Crystal record: WCo4Rh4 (Cm)

WCo4Rh4 was built from WRh8 (I4/mmm; itself a constructed crystal) by replacing 50% of the Rh by Co in an ordered pattern.

r2SCAN: meta-GGA DFT (our DFT code), gave the structure
HSE06: hybrid DFT (our DFT code), relaxed for itself
PBEsol: plane-wave DFT (our DFT code), relaxed for itself

Computing times, on virtual CPUs of a shared AMD EPYC server
Method | k-points | One run
r2SCAN (our DFT code) | 9×9×9 | 3 min on 6 CPUs
r2SCAN (VASP) | 9×9×9 | not given
PBEsol (our DFT code) | 9×9×9 | 3.7 min on 2 CPUs
r2SCAN-L (VASP) | 9×9×9 | not given
r2SCAN+rVV10 (our DFT code) | 9×9×9 | 2.6 min on 4 CPUs
HSE06 (our DFT code) | 9×9×9 | 4.8 min on 16 CPUs
One run is the wall time to compute the 9-atom cell from scratch, at fixed geometry with those k-points, plus any analysis of its bands, orbitals and charges, which differs between methods.

r2SCAN tends to overstate a metal's moments. HSE06 tends to make a metal's bands too wide and its moments too large, so a GGA is often nearer to measurement. The density of states is a broadened average over interpolated bands, and can be 20% or more from the value at the Fermi level itself. Bulk WCo4Rh4 was computed with parallel spins. At its relaxed geometry under PBEsol, the lower of two antiparallel starts ends within 15 meV per magnetic atom, so the true order is left open. That test may not hold for r2SCAN, which finds much larger moments.

Monoclinic, Cm (No. 8), with a = 11.243 Å, b = 3.671 Å, c = 7.916 Å, β = 134.7°
Co 2a (0.3283, 0, 0.995), 2a (0.6712, 0, 0.341), 2a (0.6644, 0, 0.667), 2a (0.0020, 0, 0.662)
Rh 2a (0.6626, 0, 0.994), 2a (0.3320, 0, 0.673), 2a (0.3356, 0, 0.341), 2a (0.0029, 0, 0.327)
W 2a (0.0010, 0, 0.999)

Property | Method and value
Spin moment per atom (μB) | r2SCAN gives 0.99, HSE06 gives 1.06, PBEsol gives 0.61
Volume per atom (Å³) | r2SCAN gives 12.91, HSE06 gives 13.38, PBEsol gives 12.37
Density of states within 0.4 eV of E_F (states/eV per atom) | r2SCAN gives 0.91, HSE06 gives 0.41, PBEsol gives 1.31

It has no band gap in r2SCAN, and the states at the Fermi level are mainly Co d and Rh d. It has none in HSE06 either.

At 0 K, the machine-learned potential MACE-MPA-0 finds no imaginary vibration in a supercell of 72 atoms.